Relaxed structures from a DFT study of EtCp adsorbed on Ni/Si-terminated NiSi(111)

They can include metastable forms and reference structures, such as a clean host or a free molecule. Learned potentials proposed many of the starting structures, and made any amorphous part.

A slab (C7H9Ni42Si48), relaxed in rev-vdW-DF2 with the first 51 atoms held:
106
Lattice="12.2077 0 0 -3.6401 9.4845 0 0 0 25" pbc="T T F"
Si 10.925 0.632 6
Si 5.643 3.794 6
Si 0.36 6.955 6
Ni 10.224 2.833 6.214
Ni 4.942 5.995 6.214
Ni -0.341 9.156 6.214
Si 5.426 0.475 6.349
Si 0.144 3.637 6.349
Si 7.069 6.798 6.349
Si 1.746 1.488 6.425
Si 8.671 4.65 6.425
Si 3.389 7.811 6.425
Ni 3.874 2.291 6.56
Ni -1.409 5.453 6.56
Ni 5.516 8.614 6.56
Si 8.455 1.331 6.774
Si 3.172 4.492 6.774
Si -2.11 7.654 6.774
Ni 6.365 2.25 7.511
Ni 1.083 5.412 7.511
Ni 8.008 8.573 7.511
Ni -0.119 1.743 7.78
Ni 6.806 4.905 7.78
Ni 1.523 8.066 7.78
Si 9.998 2.662 8.517
Si 4.716 5.824 8.517
Si -0.567 8.985 8.517
Ni 2.372 1.702 8.731
Ni 9.297 4.863 8.731
Ni 4.015 8.025 8.731
Si 6.102 0.357 8.942
Si 4.499 2.505 8.866
Si 0.82 3.518 8.942
Si -0.783 5.667 8.866
Si 7.745 6.68 8.942
Si 6.142 8.828 8.866
Ni 8.229 1.16 9.077
Ni 2.947 4.321 9.077
Ni -2.336 7.483 9.077
Si 0.603 0.2 9.291
Si 7.528 3.361 9.291
Si 2.246 6.522 9.291
Ni 10.721 1.119 10.028
Ni 5.438 4.28 10.028
Ni 0.156 7.441 10.028
Ni 4.236 0.612 10.296
Ni -1.046 3.773 10.296
Ni 5.879 6.934 10.296
Si 2.147 1.531 11.033
Si 9.072 4.692 11.033
Si 3.789 7.854 11.033
Ni 6.723 0.568 11.214
Ni 1.438 3.733 11.244
Ni 8.367 6.879 11.243
Si 8.845 1.346 11.41
Si 3.581 4.503 11.416
Si -1.696 7.675 11.411
Si 6.813 8.694 11.442
Si 5.189 2.365 11.512
Si -0.105 5.542 11.468
Ni 7.328 3.182 11.592
Ni 2.025 6.335 11.583
Ni -3.24 9.48 11.552
Si -0.282 2.22 11.759
Si 6.579 5.393 11.781
Si 1.346 8.56 11.797
Ni 4.458 6.302 12.547
Ni -0.771 9.466 12.539
Ni 9.749 3.089 12.606
Ni -2.013 5.778 12.819
Ni 4.941 8.931 12.837
Ni 3.297 2.623 12.864
Si 6.594 0.335 13.626
Si 8.17 6.548 13.631
Ni 7.421 8.801 13.641
Ni 5.814 2.586 13.734
Si 1.256 3.489 13.65
Ni 0.424 5.697 13.701
Ni -0.412 1.841 13.93
Si 2.56 6.395 13.95
Si -2.668 9.482 13.924
Si 9.598 1.117 14.014
Ni 6.319 5.115 13.965
Si -1.044 7.555 14.008
Ni 1.152 8.216 13.986
Si 7.941 3.575 14.052
Si 4.173 4.405 14.051
Si 4.261 0.953 14.217
Si -1.164 4.13 14.224
Si 5.813 7.294 14.229
C 8.835 3.215 15.746
C 9.122 1.695 15.819
C 10.231 3.874 15.955
H 8.286 1.1 16.221
H 7.196 9.012 16.38
H 10.178 4.832 16.497
C 10.41 1.592 16.601
C 11.024 2.8 16.647
H 8.152 3.525 16.557
H 0.819 0.601 17.04
H -0.215 2.994 17.11
C 10.877 0.297 17.178
C 0.064 0.322 17.792
H 6.489 9.449 17.924
H -3.307 8.817 18.187
H 0.128 1.045 18.619

A slab (C7H9Ni42Si48), relaxed in rev-vdW-DF2 with the first 51 atoms held:
106
Lattice="12.2077 0 0 -3.6401 9.4845 0 0 0 25" pbc="T T F"
Si 10.925 0.632 6
Si 5.643 3.794 6
Si 0.36 6.955 6
Ni 10.224 2.833 6.214
Ni 4.942 5.995 6.214
Ni -0.341 9.156 6.214
Si 5.426 0.475 6.349
Si 0.144 3.637 6.349
Si 7.069 6.798 6.349
Si 1.746 1.488 6.425
Si 8.671 4.65 6.425
Si 3.389 7.811 6.425
Ni 3.874 2.291 6.56
Ni -1.409 5.453 6.56
Ni 5.516 8.614 6.56
Si 8.455 1.331 6.774
Si 3.172 4.492 6.774
Si -2.11 7.654 6.774
Ni 6.365 2.25 7.511
Ni 1.083 5.412 7.511
Ni 8.008 8.573 7.511
Ni -0.119 1.743 7.78
Ni 6.806 4.905 7.78
Ni 1.523 8.066 7.78
Si 9.998 2.662 8.517
Si 4.716 5.824 8.517
Si -0.567 8.985 8.517
Ni 2.372 1.702 8.731
Ni 9.297 4.863 8.731
Ni 4.015 8.025 8.731
Si 6.102 0.357 8.942
Si 4.499 2.505 8.866
Si 0.82 3.518 8.942
Si -0.783 5.667 8.866
Si 7.745 6.68 8.942
Si 6.142 8.828 8.866
Ni 8.229 1.16 9.077
Ni 2.947 4.321 9.077
Ni -2.336 7.483 9.077
Si 0.603 0.2 9.291
Si 7.528 3.361 9.291
Si 2.246 6.522 9.291
Ni 10.721 1.119 10.028
Ni 5.438 4.28 10.028
Ni 0.156 7.441 10.028
Ni 4.236 0.612 10.296
Ni -1.046 3.773 10.296
Ni 5.879 6.934 10.296
Si 2.147 1.531 11.033
Si 9.072 4.692 11.033
Si 3.789 7.854 11.033
Ni 6.722 0.569 11.214
Ni 1.432 3.728 11.25
Ni 8.368 6.883 11.243
Si 8.841 1.357 11.393
Si 3.579 4.503 11.417
Si -1.693 7.686 11.405
Si 6.812 8.695 11.426
Si 5.189 2.365 11.52
Si -0.103 5.546 11.456
Ni -3.242 9.476 11.542
Ni 7.325 3.186 11.593
Ni 2.028 6.338 11.584
Si -0.291 2.215 11.809
Si 6.581 5.393 11.784
Si 1.345 8.562 11.797
Ni 4.464 6.301 12.55
Ni -0.771 9.475 12.54
Ni 9.747 3.099 12.609
Ni -2.015 5.804 12.801
Ni 4.94 8.916 12.819
Ni 3.299 2.625 12.871
Si 6.599 0.334 13.627
Si 1.249 3.497 13.639
Si 8.174 6.557 13.631
Ni 7.421 8.804 13.619
Ni 5.825 2.586 13.747
Ni 0.43 5.715 13.687
Si 0.969 0.027 13.902
Si 9.575 1.12 13.94
Ni -0.435 1.869 14.031
Ni 6.332 5.115 13.971
Si 2.567 6.403 13.953
Si -1.046 7.57 14.01
Ni 1.153 8.22 13.987
Si 7.95 3.568 14.086
Si 4.181 4.409 14.051
Si 4.266 0.956 14.223
Si -1.18 4.191 14.199
Si 5.82 7.3 14.238
C 9.235 1.681 15.755
C 8.899 3.197 15.764
C 10.273 3.904 15.943
H 8.495 1.051 16.271
C 10.638 1.598 16.303
H 1.521 1.512 16.514
C -1.007 2.834 16.469
H 0.807 3.952 16.524
H 11.094 0.657 16.613
H 8.225 3.453 16.601
H 10.235 4.82 16.551
C 0.284 3.191 17.136
C 1.219 2.026 17.441
H 2.131 2.383 17.94
H 0.743 1.284 18.1
H 0.021 3.724 18.07

A slab (C7H9Ni42Si48), relaxed in rev-vdW-DF2 with the first 51 atoms held:
106
Lattice="12.2077 0 0 -3.6401 9.4845 0 0 0 25" pbc="T T F"
Si 10.925 0.632 6
Si 5.643 3.794 6
Si 0.36 6.955 6
Ni 10.224 2.833 6.214
Ni 4.942 5.995 6.214
Ni -0.341 9.156 6.214
Si 5.426 0.475 6.349
Si 0.144 3.637 6.349
Si 7.069 6.798 6.349
Si 1.746 1.488 6.425
Si 8.671 4.65 6.425
Si 3.389 7.811 6.425
Ni 3.874 2.291 6.56
Ni -1.409 5.453 6.56
Ni 5.516 8.614 6.56
Si 8.455 1.331 6.774
Si 3.172 4.492 6.774
Si -2.11 7.654 6.774
Ni 6.365 2.25 7.511
Ni 1.083 5.412 7.511
Ni 8.008 8.573 7.511
Ni -0.119 1.743 7.78
Ni 6.806 4.905 7.78
Ni 1.523 8.066 7.78
Si 9.998 2.662 8.517
Si 4.716 5.824 8.517
Si -0.567 8.985 8.517
Ni 2.372 1.702 8.731
Ni 9.297 4.863 8.731
Ni 4.015 8.025 8.731
Si 6.102 0.357 8.942
Si 4.499 2.505 8.866
Si 0.82 3.518 8.942
Si -0.783 5.667 8.866
Si 7.745 6.68 8.942
Si 6.142 8.828 8.866
Ni 8.229 1.16 9.077
Ni 2.947 4.321 9.077
Ni -2.336 7.483 9.077
Si 0.603 0.2 9.291
Si 7.528 3.361 9.291
Si 2.246 6.522 9.291
Ni 10.721 1.119 10.028
Ni 5.438 4.28 10.028
Ni 0.156 7.441 10.028
Ni 4.236 0.612 10.296
Ni -1.046 3.773 10.296
Ni 5.879 6.934 10.296
Si 2.147 1.531 11.033
Si 9.072 4.692 11.033
Si 3.789 7.854 11.033
Ni 6.724 0.554 11.244
Ni 1.441 3.729 11.214
Ni 8.364 6.896 11.243
Si 8.868 1.348 11.414
Si 5.172 2.371 11.444
Si 3.564 4.506 11.412
Si -1.7 7.666 11.416
Si -0.094 5.527 11.509
Si 6.819 8.702 11.472
Ni 0.382 0.011 11.582
Ni 7.326 3.159 11.557
Ni 2.046 6.342 11.592
Si 6.645 5.383 11.748
Si -0.296 2.237 11.796
Si 1.295 8.554 11.781
Ni 9.794 3.14 12.538
Ni -0.826 9.465 12.549
Ni 4.47 6.251 12.601
Ni 3.299 2.608 12.838
Ni 4.912 8.93 12.828
Ni -1.986 5.783 12.862
Si 6.526 0.223 13.631
Ni 5.779 2.476 13.646
Si 1.311 3.493 13.624
Ni 0.531 5.747 13.729
Si 8.182 6.645 13.651
Ni 7.348 8.851 13.706
Si 0.914 0.069 13.95
Si 7.901 3.15 13.933
Ni 6.519 4.991 13.909
Si 9.522 1.227 14.007
Ni -0.491 1.891 13.986
Si 4.322 4.279 14.015
Si 2.659 6.746 14.037
Ni 1.031 8.279 13.965
Si -1.112 7.564 14.051
Si 4.17 0.974 14.234
Si -1.02 4.114 14.213
Si 5.767 7.271 14.236
C 3.536 6.38 15.734
C 3.811 4.859 15.812
C 4.932 7.029 15.966
H 2.952 4.278 16.177
H 5.841 2.788 16.404
H 2.846 6.691 16.54
H 4.875 7.998 16.486
C 5.065 4.752 16.645
C 5.681 5.957 16.708
C 5.543 3.464 17.232
H 6.634 6.139 17.21
H 3.617 2.455 17.487
H 6.457 3.651 17.819
C 4.492 2.747 18.087
H 4.912 1.829 18.522
H 4.141 3.387 18.91

A slab (C7H9Ni42Si48), relaxed in rev-vdW-DF2 with the first 51 atoms held:
106
Lattice="12.2077 0 0 -3.6401 9.4845 0 0 0 25" pbc="T T F"
Si 10.925 0.632 6
Si 5.643 3.794 6
Si 0.36 6.955 6
Ni 10.224 2.833 6.214
Ni 4.942 5.995 6.214
Ni -0.341 9.156 6.214
Si 5.426 0.475 6.349
Si 0.144 3.637 6.349
Si 7.069 6.798 6.349
Si 1.746 1.488 6.425
Si 8.671 4.65 6.425
Si 3.389 7.811 6.425
Ni 3.874 2.291 6.56
Ni -1.409 5.453 6.56
Ni 5.516 8.614 6.56
Si 8.455 1.331 6.774
Si 3.172 4.492 6.774
Si -2.11 7.654 6.774
Ni 6.365 2.25 7.511
Ni 1.083 5.412 7.511
Ni 8.008 8.573 7.511
Ni -0.119 1.743 7.78
Ni 6.806 4.905 7.78
Ni 1.523 8.066 7.78
Si 9.998 2.662 8.517
Si 4.716 5.824 8.517
Si -0.567 8.985 8.517
Ni 2.372 1.702 8.731
Ni 9.297 4.863 8.731
Ni 4.015 8.025 8.731
Si 6.102 0.357 8.942
Si 4.499 2.505 8.866
Si 0.82 3.518 8.942
Si -0.783 5.667 8.866
Si 7.745 6.68 8.942
Si 6.142 8.828 8.866
Ni 8.229 1.16 9.077
Ni 2.947 4.321 9.077
Ni -2.336 7.483 9.077
Si 0.603 0.2 9.291
Si 7.528 3.361 9.291
Si 2.246 6.522 9.291
Ni 10.721 1.119 10.028
Ni 5.438 4.28 10.028
Ni 0.156 7.441 10.028
Ni 4.236 0.612 10.296
Ni -1.046 3.773 10.296
Ni 5.879 6.934 10.296
Si 2.147 1.531 11.033
Si 9.072 4.692 11.033
Si 3.789 7.854 11.033
Ni 6.726 0.56 11.241
Ni 1.44 3.731 11.213
Ni 8.356 6.888 11.25
Si 8.873 1.366 11.403
Si 5.172 2.372 11.425
Si 3.558 4.521 11.388
Si -1.704 7.665 11.416
Ni 7.324 3.154 11.543
Si -0.094 5.527 11.521
Si 6.822 8.709 11.454
Ni 0.386 0.015 11.584
Ni 2.042 6.349 11.593
Si -0.298 2.239 11.797
Si 6.631 5.375 11.822
Si 1.299 8.555 11.784
Ni 9.794 3.153 12.539
Ni -0.817 9.463 12.55
Ni 4.463 6.262 12.61
Ni 3.297 2.59 12.814
Ni 4.909 8.971 12.798
Ni -1.984 5.787 12.871
Si 6.532 0.239 13.629
Ni 5.78 2.486 13.617
Si 1.315 3.494 13.624
Si 8.172 6.659 13.635
Ni 0.545 5.748 13.749
Ni 7.356 8.88 13.684
Si 7.897 3.205 13.906
Si 4.282 4.284 13.926
Si 0.925 0.082 13.953
Si 9.516 1.252 14.009
Ni -0.491 1.899 13.987
Si -1.099 7.572 14.049
Ni 1.052 8.278 13.972
Ni 6.481 5.039 14.063
Si 2.67 6.732 14.092
Si 4.179 0.98 14.238
Si -1.018 4.119 14.225
Si 5.745 7.364 14.193
C 3.948 4.834 15.742
C 3.629 6.355 15.768
C 5.01 7.051 15.936
C 5.368 4.731 16.239
H 3.218 4.204 16.27
C 5.955 5.962 16.394
H 5.822 3.788 16.547
H 7.798 7.049 16.518
H 2.963 6.612 16.61
H 4.99 7.947 16.573
H 7.899 5.359 17.05
C 7.259 6.256 17.069
C 7.042 6.722 18.519
H 6.426 7.632 18.558
H 8.006 6.947 18.995
H 6.538 5.943 19.11

A slab (C7H9Ni42Si48), relaxed in rev-vdW-DF2 with the first 51 atoms held:
106
Lattice="12.2077 0 0 -3.6401 9.4845 0 0 0 25" pbc="T T F"
Si 10.925 0.632 6
Si 5.643 3.794 6
Si 0.36 6.955 6
Ni 10.224 2.833 6.214
Ni 4.942 5.995 6.214
Ni -0.341 9.156 6.214
Si 5.426 0.475 6.349
Si 0.144 3.637 6.349
Si 7.069 6.798 6.349
Si 1.746 1.488 6.425
Si 8.671 4.65 6.425
Si 3.389 7.811 6.425
Ni 3.874 2.291 6.56
Ni -1.409 5.453 6.56
Ni 5.516 8.614 6.56
Si 8.455 1.331 6.774
Si 3.172 4.492 6.774
Si -2.11 7.654 6.774
Ni 6.365 2.25 7.511
Ni 1.083 5.412 7.511
Ni 8.008 8.573 7.511
Ni -0.119 1.743 7.78
Ni 6.806 4.905 7.78
Ni 1.523 8.066 7.78
Si 9.998 2.662 8.517
Si 4.716 5.824 8.517
Si -0.567 8.985 8.517
Ni 2.372 1.702 8.731
Ni 9.297 4.863 8.731
Ni 4.015 8.025 8.731
Si 6.102 0.357 8.942
Si 4.499 2.505 8.866
Si 0.82 3.518 8.942
Si -0.783 5.667 8.866
Si 7.745 6.68 8.942
Si 6.142 8.828 8.866
Ni 8.229 1.16 9.077
Ni 2.947 4.321 9.077
Ni -2.336 7.483 9.077
Si 0.603 0.2 9.291
Si 7.528 3.361 9.291
Si 2.246 6.522 9.291
Ni 10.721 1.119 10.028
Ni 5.438 4.28 10.028
Ni 0.156 7.441 10.028
Ni 4.236 0.612 10.296
Ni -1.046 3.773 10.296
Ni 5.879 6.934 10.296
Si 2.147 1.531 11.033
Si 9.072 4.692 11.033
Si 3.789 7.854 11.033
Ni 6.742 0.56 11.191
Ni 1.445 3.7 11.224
Si 8.865 1.327 11.383
Si 3.581 4.444 11.438
Si -0.071 5.534 11.422
Ni 8.324 6.894 11.409
Si -1.741 7.664 11.415
Si 5.156 2.338 11.527
Ni 7.298 3.149 11.585
Ni 2.056 6.315 11.569
Si 6.873 8.732 11.572
Ni 0.419 0.042 11.706
Si 6.6 5.336 11.739
Si -0.347 2.237 11.753
Si 1.383 8.544 11.752
Ni 9.742 3.123 12.504
Ni 4.487 6.253 12.517
Ni -0.727 9.404 12.506
Ni -1.94 5.71 12.753
Ni 4.938 8.945 12.829
Ni 3.232 2.518 12.955
Si 6.569 0.287 13.591
Si 1.217 3.479 13.598
Ni 5.7 2.497 13.747
Ni 0.471 5.664 13.671
Si 6.058 7.187 13.848
Si 1.348 0.863 13.87
Ni -0.62 2.009 13.91
Si -0.952 7.474 13.922
Ni 1.228 8.139 13.93
Si 9.41 1.301 13.986
Si 7.838 3.198 13.968
Ni 6.396 4.952 13.95
Si 8.412 6.063 13.997
Si 2.603 6.298 13.967
Ni 7.299 9.022 14.031
Si 4.193 4.368 14.071
Si 4.267 0.822 14.344
Si -1.165 4.169 14.3
C -2.016 7.884 15.469
C 8.882 7.061 15.615
C -2.414 9.383 15.555
C 8.311 9.368 15.847
C 7.8 8.063 15.948
H 4.967 8.783 16.192
H 1.788 0.435 16.34
H -1.34 7.638 16.306
H 11.488 0.73 16.357
H 8.974 6.301 16.414
H 6.288 6.664 16.566
C 6.692 7.641 16.888
C 5.553 8.63 17.113
H 9.56 0.129 17.444
H 7.198 7.434 17.853
H 4.869 8.252 17.885
